Relaxed structures: amorphous Nb68Si32 oxide

A learned potential made each cell by melting and quenching, and DFT then relaxed it at 0 K.

A cell of the glass, with its volume free (Nb20O70Si10), relaxed in r2SCAN+rVV10:
100
Lattice="11.4081 0 0 0 11.4081 0 0 0 11.4081" pbc="T T T"
O 4.927 0.217 0.092
O 8.801 4.891 0.192
O 8.684 9.581 0.205
Si 6.092 6.678 0.331
Si 1.135 10.21 0.304
O 3.079 7.623 0.564
O 0.921 0.367 0.806
O 8.858 0.851 0.948
Nb 5.014 2.02 0.944
O 7.317 7.291 1.187
O 11.382 5.209 1.402
O 5.099 6.03 1.45
O 9.958 7.25 1.473
Nb 8.653 8.551 1.698
O 1.348 9.334 1.687
O 1.79 3.139 1.938
O 4.803 3.477 2.22
O 3.214 0.945 2.443
Nb 1.287 1.313 2.37
O 2.514 5.97 2.377
Nb 2.971 8.102 2.391
O 5.937 1.234 2.472
Nb 9.076 1.537 2.496
O 10.902 2.068 2.563
Nb 1.135 4.713 2.648
O 4.081 9.612 2.576
O 7.846 3.085 2.682
O 10.183 9.395 2.841
Nb 4.427 5.432 3.125
O 7.719 8.99 3.396
Nb 4.364 11.223 3.648
O 0.827 11.292 3.575
O 8.6 0.221 3.734
Nb 6.296 2.873 3.663
O 4.272 7.18 3.667
O 1.641 8.059 3.746
Nb 0.373 9.501 3.671
O 5.874 4.688 4.14
O 3.045 4.35 4.22
O 0.118 4.545 4.288
O 4.608 1.886 4.539
O 1.341 2.276 4.558
O 6.051 10.979 4.616
Nb 7.72 10.196 4.811
O 3.236 10.94 4.908
Si 0.102 3.192 5.198
O 7.285 2.379 5.251
O 9.997 2.577 5.265
Nb 3.205 2.783 5.311
O 0.002 9.37 5.517
Si 8.601 2.768 6.137
O 9.201 10.568 6.085
O 7.083 9.036 6.215
O 8.433 4.349 6.439
O 4.358 3.702 6.527
O 0.697 3.392 6.718
Si 10.65 10.208 6.691
O 2.7 1.743 6.874
O 0.147 0.154 6.992
O 8.242 6.937 7.109
O 8.662 1.824 7.447
O 10.505 5.527 7.445
Si 8.878 5.515 7.471
Si 7.338 8.206 7.575
Nb 1.18 1.401 7.962
O 10.628 9.37 8.087
Nb 4.946 2.943 8.184
O 5.922 7.687 8.194
Nb 0.372 4.542 8.463
O 6.607 3.407 8.556
O 10.905 2.214 8.702
O 1.686 5.74 8.695
O 8.046 9.085 8.747
O 4.655 1.212 8.831
Si 9.394 1.601 8.898
O 8.456 5.103 8.969
O 2.094 0.397 9.142
O 1.74 3.077 9.23
O 4.739 9.827 9.219
O 9.419 0.04 9.343
O 3.493 7.53 9.263
O 4.118 4.026 9.434
Si 4.954 8.205 9.372
Nb 9.635 9.571 9.731
O 8.678 2.498 10.022
Nb 3.873 11.245 10.034
O 10.988 4.745 10.095
O 9.643 7.493 10.187
Si 2.852 3.504 10.339
Nb 7.652 4.08 10.341
Nb 2.343 6.626 10.499
O 6.358 5.474 10.706
O 11.295 9.803 10.789
O 0.668 7.103 10.873
O 5.544 7.925 10.854
O 2.587 10.188 10.981
O 3.344 2.262 11.24
O 2.474 4.836 11.179
O 6.276 2.815 11.336
Nb 10.245 6.165 11.289

A cell of the glass, with its volume free (Nb20O68Si9), relaxed in r2SCAN+rVV10:
97
Lattice="11.23 0 0 0 11.23 0 0 0 11.23" pbc="T T T"
Nb 3.609 5.57 0.227
Nb 10.264 9.486 0.34
O 0.682 8.832 0.362
Si 0.408 1.543 0.627
O 9.736 4.908 0.642
O 10.185 2.262 0.766
O 4.706 4.181 0.792
O 5.792 1.806 0.942
O 1.963 5.966 1.038
Nb 8.439 6.258 0.977
O 9.259 7.918 0.966
O 2.67 10.595 1.042
O 5.524 8.72 1.325
O 9.87 10.567 1.86
O 6.851 6.13 2.147
O 4.052 6.574 2.116
O 0.812 1.258 2.168
Nb 2.292 0.119 2.646
O 3.509 1.529 2.711
Nb 5.381 1.986 2.826
O 6.895 3.419 2.851
Nb 5.557 7.56 2.909
Nb 2.07 6.446 2.956
O 0.412 5.526 3.159
O 8.978 5.494 3.291
Si 10.213 10.56 3.448
O 7.127 8.477 3.46
O 6.103 0.642 3.589
O 1.645 8.065 3.608
O 0.595 10.42 3.705
Nb 7.183 4.874 3.854
O 9.546 0.667 4.099
Si 10.396 5.146 4.081
O 9.512 9.276 4.133
O 3.014 10.332 4.07
O 10.42 3.522 4.302
O 4.837 3.201 4.39
O 2.978 5.759 4.418
O 4.6 8.071 4.416
O 5.775 5.948 4.475
Si 8.051 8.899 4.712
Nb 10.167 1.979 5.328
Nb 1.749 9.437 5.257
O 0.481 1.135 5.547
O 7.808 4.068 5.503
O 10.385 5.983 5.453
O 7.362 10.162 5.46
O 8.188 7.606 5.672
O 2.329 2.579 5.812
Nb 4.06 6.732 5.799
Nb 4.088 3.191 6.064
O 2.649 7.906 6.141
O 7.97 1.548 6.173
O 0.145 9.502 6.244
O 2.408 10.73 6.519
O 3.813 4.917 6.607
Si 7.378 3.028 6.707
Si 7.548 11.2 6.67
Nb 9.324 6.654 6.945
O 5.828 2.974 6.955
Nb 1.848 1.209 7.146
O 10.335 2.768 7.067
O 3.884 1.507 7.312
O 5.075 6.924 7.432
O 8.902 10.747 7.423
O 6.186 0.045 7.542
O 10.02 8.027 7.831
O 7.661 6.207 7.878
O 0.25 0.394 7.978
O 10.106 5.23 7.986
Nb 10.574 9.993 8.016
O 8.115 3.458 8.064
Si 9.715 3.701 8.23
O 1.81 2.592 8.529
Nb 4.921 0.797 8.818
Nb 6.18 6.404 8.948
O 0.937 9.338 9.006
O 2.87 0.13 9.2
O 6.376 1.806 9.459
O 5.775 4.654 9.524
O 6.392 8.301 9.503
O 10.094 3.296 9.73
O 9.692 9.836 9.847
Si 2.508 2.951 9.936
O 4.054 2.339 9.982
O 2.747 4.557 10.099
O 5.205 10.677 10.154
Nb 1.928 10.165 10.31
O 3.273 8.836 10.365
O 4.711 6.819 10.547
O 7.564 6.284 10.675
Nb 5.118 8.884 10.733
Nb 5.969 3.084 10.796
O 0.357 0.128 11.02
O 1.569 2.455 11.166
O 7.814 3.397 11.2
Si 9.446 3.445 11.199

A cell of the glass, with its volume free (Nb20O68Si9), relaxed in r2SCAN+rVV10:
97
Lattice="11.3338 0 0 0 11.3338 0 0 0 11.3338" pbc="T T T"
O 3.943 2.622 0.244
Nb 2.371 6.749 0.174
O 8.136 8.72 0.292
O 3.808 7.902 0.358
O 1.982 10.349 0.437
O 2.379 4.838 0.468
O 8.166 4.931 0.459
Nb 7.54 10.488 0.468
Nb 3.873 9.845 0.563
O 5.807 9.85 0.647
O 6.672 1.058 0.739
Nb 9.611 3.828 0.983
Si 0.487 10.254 0.992
Nb 5.297 2.028 1.406
O 7.071 6.862 1.4
O 4.18 0.292 1.459
O 11.232 0.311 1.585
O 11.056 4.725 1.618
O 6.158 3.721 1.679
O 9.396 2.116 1.77
O 8.681 10.934 1.93
Si 9.843 0.655 2.342
Nb 6.985 5.293 2.349
O 2.26 6.885 2.327
O 0.544 9.25 2.313
O 3.593 9.484 2.529
O 5.009 5.868 2.728
O 2.994 4.024 2.921
O 8.833 4.486 2.897
O 10.541 6.941 3.047
O 2.256 0.912 3.234
O 4.877 1.842 3.265
Nb 0.814 7.739 3.356
Nb 3.893 11.106 3.412
Nb 3.471 5.754 3.615
Nb 1.916 2.667 3.674
O 0.116 3.189 3.661
Nb 10.841 5.037 3.661
O 10.051 0.559 3.95
O 5.707 10.947 3.923
O 1.16 5.729 4.207
O 6.928 2.881 4.329
O 7.091 5.556 4.259
O 3.478 7.499 4.699
Nb 6.068 1.322 4.884
O 2.877 10.138 4.926
Nb 8.168 4.205 5.123
O 9.818 5.226 5.216
O 0.858 8.326 5.179
O 7.752 0.574 5.336
Si 9.329 1.045 5.325
O 9.326 2.653 5.324
O 3.981 5.074 5.345
O 4.129 0.888 5.373
O 2.368 2.827 5.371
Nb 2.646 8.629 5.842
O 9.946 0.341 6.674
O 5.707 2.151 6.729
Nb 3.364 1.76 6.861
O 7.532 4.044 6.87
Si 3.673 5.116 6.94
O 1.68 0.985 6.951
O 2.363 6.17 7.101
O 3.404 3.604 7.502
O 3.528 9.103 7.481
O 7.354 10.038 7.486
Si 6.856 2.807 7.722
O 11.09 2.398 7.792
O 4.938 5.647 7.823
O 3.891 0.429 8.13
O 7.881 1.636 8.114
Nb 0.253 0.348 8.178
Nb 8.472 11.093 8.208
Si 1.396 6.31 8.449
O 0.391 7.598 8.518
O 0.484 4.985 8.639
O 10.289 10.24 8.645
Si 3.264 10.311 8.563
O 1.629 10.382 8.587
O 6.231 3.578 8.995
Si 5.604 5.078 9.21
Nb 0.307 3.192 9.31
O 8.823 8.024 9.353
O 2.496 6.45 9.617
O 0.401 1.152 9.805
O 2.169 3.184 9.804
O 6.698 6.132 9.797
Nb 10.567 8.279 9.938
O 3.932 10.009 9.986
O 8.025 11.021 10.093
O 4.434 4.809 10.292
O 10.243 3.402 10.575
Si 3.232 3.857 10.828
O 9.919 6.688 10.992
Nb 8.052 6.913 10.95
O 0.829 7.626 11.244
O 10.751 9.711 11.215

A cell of the glass, with its volume free (Nb20O70Si10), relaxed in r2SCAN+rVV10:
100
Lattice="11.5362 0 0 0 11.5362 0 0 0 11.5362" pbc="T T T"
Si 5.163 0.143 0.076
Si 6.498 8.261 0.063
Si 11.358 5.407 0.249
O 6.663 6.675 0.325
Nb 6.392 4.846 0.37
Nb 1.512 2.426 0.603
O 0.81 6.657 0.648
Nb 8.262 10.581 0.602
O 0.445 4.003 0.687
O 0.516 9.362 0.803
O 9.873 5.569 0.892
O 2.262 0.757 1.219
O 6.587 9.211 1.352
O 9.481 9.344 1.477
O 4.918 4.741 1.648
O 4.931 0.01 1.692
O 7.533 4.396 1.84
O 7.693 11.41 2.116
O 10.692 0.039 2.153
O 9.847 3.037 2.234
O 2.474 3.232 2.152
Nb 11.147 9.635 2.467
Nb 9.223 4.897 2.563
Nb 2.984 11.304 2.717
O 2.701 6.301 2.82
Nb 3.509 4.589 2.879
O 0.47 8.005 3.015
O 11.19 5.279 3.056
Nb 6.095 10.472 3.108
Nb 10.342 1.522 3.182
O 8.723 6.663 3.231
O 4.283 9.973 3.41
O 1.321 10.629 3.351
Nb 0.959 6.299 3.732
O 3.101 1.03 3.956
O 0.439 1.729 3.984
O 6.981 9.005 3.959
O 10.042 9.351 4.098
O 9.101 1.078 4.424
O 4.39 4.084 4.416
Nb 8.601 8.162 4.351
O 6.426 0.107 4.459
O 9.103 4.377 4.546
O 1.896 4.628 4.546
O 6.878 2.731 5.079
Nb 1.456 0.563 5.306
O 0.281 6.894 5.395
O 6.658 5.623 5.691
Nb 7.687 1.06 5.789
Nb 3.008 3.624 5.808
Nb 7.819 4.148 5.839
O 2.589 10.659 5.888
O 8.347 7.646 6.037
O 11.498 11.529 6.177
O 1.866 2.051 6.297
O 4.481 2.194 6.266
O 8.871 11.053 6.431
O 4.987 8.484 6.473
Si 0.562 7.685 6.77
O 2.104 8.171 6.771
O 8.508 2.434 6.913
Nb 6.276 7.067 7.018
O 11.14 8.98 6.997
O 3.094 4.682 7.135
Nb 3.502 9.448 7.091
O 6.615 0.444 7.169
Nb 10.287 10.608 7.471
Nb 4.981 1.303 7.729
O 8.138 4.747 7.754
O 4.187 11.154 7.799
O 0.168 6.604 7.902
O 5.366 6.081 8.06
O 7.165 8.024 8.425
O 6.494 2.399 8.767
O 9.192 9.754 8.818
O 10.916 0.222 8.876
O 3.93 2.312 8.945
O 3.325 9.04 8.942
Nb 8.05 3.299 8.964
Si 11.063 6.833 9.348
O 9.49 7.199 9.344
Si 8.449 8.423 9.274
O 9.522 2.293 9.641
O 0.361 8.048 10.058
Si 10.419 1.049 10.191
O 11.214 5.452 10.171
Si 4.23 2.868 10.411
Si 3.793 9.186 10.471
O 5.058 4.219 10.643
O 7.66 4.191 10.61
O 5.194 8.417 10.696
O 7.869 8.774 10.807
O 2.693 3.087 10.931
O 4.025 10.738 10.905
O 9.458 0.113 11.141
O 0.149 1.551 11.076
O 6.651 11.245 11.156
O 4.935 1.706 11.288
O 2.69 8.432 11.386
Si 1.107 8.115 11.499

A cell of the glass, with its volume free (Nb20O68Si9), relaxed in r2SCAN+rVV10:
97
Lattice="11.8657 0 0 0 11.8657 0 0 0 11.8657" pbc="T T T"
O 2.697 4.022 0.092
O 11.717 3.378 0.341
O 4.243 1.907 0.609
O 8.268 4.115 0.593
O 7.838 6.834 0.635
Si 2.993 0.964 1.012
O 10.034 11.349 1.112
Nb 1.202 3.798 1.285
O 8.958 9.015 1.744
O 1.892 1.862 1.855
O 3.372 11.488 1.854
O 0.646 5.529 2.01
Nb 8.017 3.738 2.333
Si 9.568 10.382 2.32
Nb 8.446 7.249 2.439
O 6.098 3.591 2.533
O 8.179 1.831 2.577
O 10.16 6.718 2.904
O 7.76 5.56 2.965
O 9.84 4.051 3.098
O 0.557 3.43 3.248
O 10.848 10.041 3.277
Si 2.817 10.992 3.309
O 8.504 11.145 3.257
Nb 11.255 5.178 3.398
O 1.327 11.602 3.452
Si 7.82 0.678 3.646
O 2.773 9.395 3.625
O 6.243 0.378 3.767
Nb 0.718 1.538 3.793
Si 5.394 3.561 3.986
O 7.691 8.078 3.985
O 4.45 2.235 4.12
O 10.876 1.23 4.22
O 4.411 4.816 4.236
O 0.437 7.911 4.396
O 3.782 11.581 4.454
Si 4.957 0.786 4.65
O 2.923 6.78 4.896
Nb 11.191 9.415 5.008
O 8.332 1.198 5.11
O 6.624 3.528 5.084
Nb 2.132 8.414 5.125
O 11.443 5.299 5.264
O 1.455 1.749 5.435
Si 8.162 8.004 5.532
O 9.751 8.408 5.649
Nb 3.501 5.157 5.901
O 10.472 11.055 5.922
O 0.897 9.77 5.955
Nb 9.874 0.886 6.136
O 8.095 6.511 6.143
O 5.297 0.843 6.22
O 1.882 4.274 6.177
O 7.284 9.055 6.395
O 11.131 2.162 6.736
O 4.649 3.876 6.734
O 3.268 9.1 6.693
Nb 6.586 3.74 7.039
Nb 0.253 5.437 7.05
O 1.238 6.89 7.05
O 8.452 4.115 7.226
O 4.116 6.36 7.216
Nb 1.125 2.314 7.343
O 3.029 1.814 7.485
O 8.926 0.579 7.753
Nb 8.57 5.92 7.948
O 10.457 5.987 7.851
Nb 4.684 1.202 8.003
Si 7.12 8.955 8.019
O 6.373 2.256 8.129
O 6.415 5.388 8.079
O 0.689 3.909 8.261
O 5.579 8.612 8.384
Nb 3.725 9.462 8.405
O 8.079 7.738 8.508
O 4.612 11.272 8.504
O 0.884 0.908 8.561
O 7.473 10.397 8.654
Nb 4.717 6.425 9.042
Si 8.685 11.405 8.974
O 2.247 10.383 9.217
O 3.469 7.867 9.426
O 10.057 10.613 9.359
O 4.297 2.122 9.752
O 3.987 4.937 9.759
O 8.519 5.378 9.879
Nb 1.187 11.663 10.147
O 8.546 0.308 10.421
O 6.037 6.615 10.452
O 11.44 1.028 10.75
O 0.094 10.456 10.992
Nb 4.288 3.337 11.136
Nb 10.277 11.575 11.106
Nb 7.341 5.521 11.265
O 5.921 4.14 11.421
O 2.33 0.483 11.452

A cell of the glass, with its volume free (Nb20O70Si10), relaxed in r2SCAN+rVV10:
100
Lattice="11.6797 0 0 0 11.6797 0 0 0 11.6797" pbc="T T T"
Nb 3.646 10.429 0.046
O 6.435 3.765 0.369
O 10.853 1.117 0.706
Nb 4.369 4.156 0.728
Si 1.228 3.309 0.794
O 8.694 3.035 0.943
Nb 0.866 11.511 0.915
O 6.727 1.14 1.107
O 2.497 4.226 1.127
O 9.093 10.63 1.3
O 4.636 11.368 1.319
O 5.405 7.766 1.414
O 1.672 1.822 1.493
O 11.578 3.726 1.59
O 2.259 10.274 1.584
O 4.484 2.382 1.703
Si 5.346 1.032 1.942
Nb 10.165 2.452 2.004
Nb 7.388 4.239 2.128
O 5.431 5.142 2.153
O 0.064 11.058 2.544
O 7.608 6.12 2.877
O 9.409 1.102 3.037
Nb 5.965 6.959 3.045
O 9.388 4.072 3.066
O 10.162 9.026 3.119
Si 1.7 1.843 3.194
O 6.863 3.107 3.275
O 10.843 6.339 3.294
O 1.51 8.471 3.313
O 2.506 0.48 3.464
O 5.645 0.49 3.463
Nb 9.762 10.924 3.456
O 0.106 1.903 3.551
Nb 2.347 10.259 3.704
O 6.366 8.68 3.759
O 7.941 10.684 3.849
Nb 11.48 8.013 3.882
Si 10.152 5.103 4.064
O 2.165 3.052 4.158
O 4.115 9.982 4.196
Nb 6.086 10.527 4.279
O 4.914 6.58 4.612
O 11.379 4.412 4.826
O 9.056 5.618 5.139
O 10.48 10.849 5.14
O 1.376 10.319 5.237
Nb 0.626 2.903 5.469
O 11.409 8.359 5.66
O 10.739 1.942 5.932
O 6.591 4.804 5.851
O 6.417 11.002 6.049
O 1.85 1.356 6.189
Si 8.148 4.904 6.253
Nb 5.208 6.012 6.428
Nb 11.602 10.185 6.743
O 8.8 3.565 6.882
O 8.441 0.922 6.991
O 3.609 5.409 7.09
O 0.801 3.677 7.164
Si 7.547 11.274 7.211
Si 9.983 1.407 7.262
O 6.015 7.368 7.349
O 8.499 9.981 7.308
O 10.784 0.001 7.579
O 8.268 5.731 7.661
O 1.51 10.685 7.721
Nb 2.353 0.73 7.813
O 3.66 2.694 7.979
O 10.757 9.039 8.051
O 4.145 0.176 8.275
O 10.256 2.419 8.541
O 5.647 5.152 8.579
Si 9.226 9.257 8.577
O 6.737 11.371 8.586
Nb 3.869 4.239 8.793
Nb 9.002 4.158 8.784
O 1.214 1.646 8.901
O 8.304 7.999 8.96
Nb 0.548 3.534 9.095
Nb 6.978 6.653 9.125
O 2.039 4.685 9.232
Si 5.365 0.064 9.318
O 10.736 4.699 9.398
O 7.782 3.048 9.578
O 9.236 10.137 9.945
O 8.085 5.504 10.053
O 5.71 1.39 10.209
O 4.969 10.587 10.374
O 5.887 7.466 10.457
O 4.206 3.589 10.617
O 8.62 0.979 10.867
O 0.845 3.077 10.953
O 2.333 11.543 11.096
Nb 7.155 2.118 11.187
O 3.59 8.538 11.431
O 11.546 10.544 11.401
Nb 9.693 11.217 11.427
O 4.17 5.939 11.644
Si 4.753 7.422 11.632
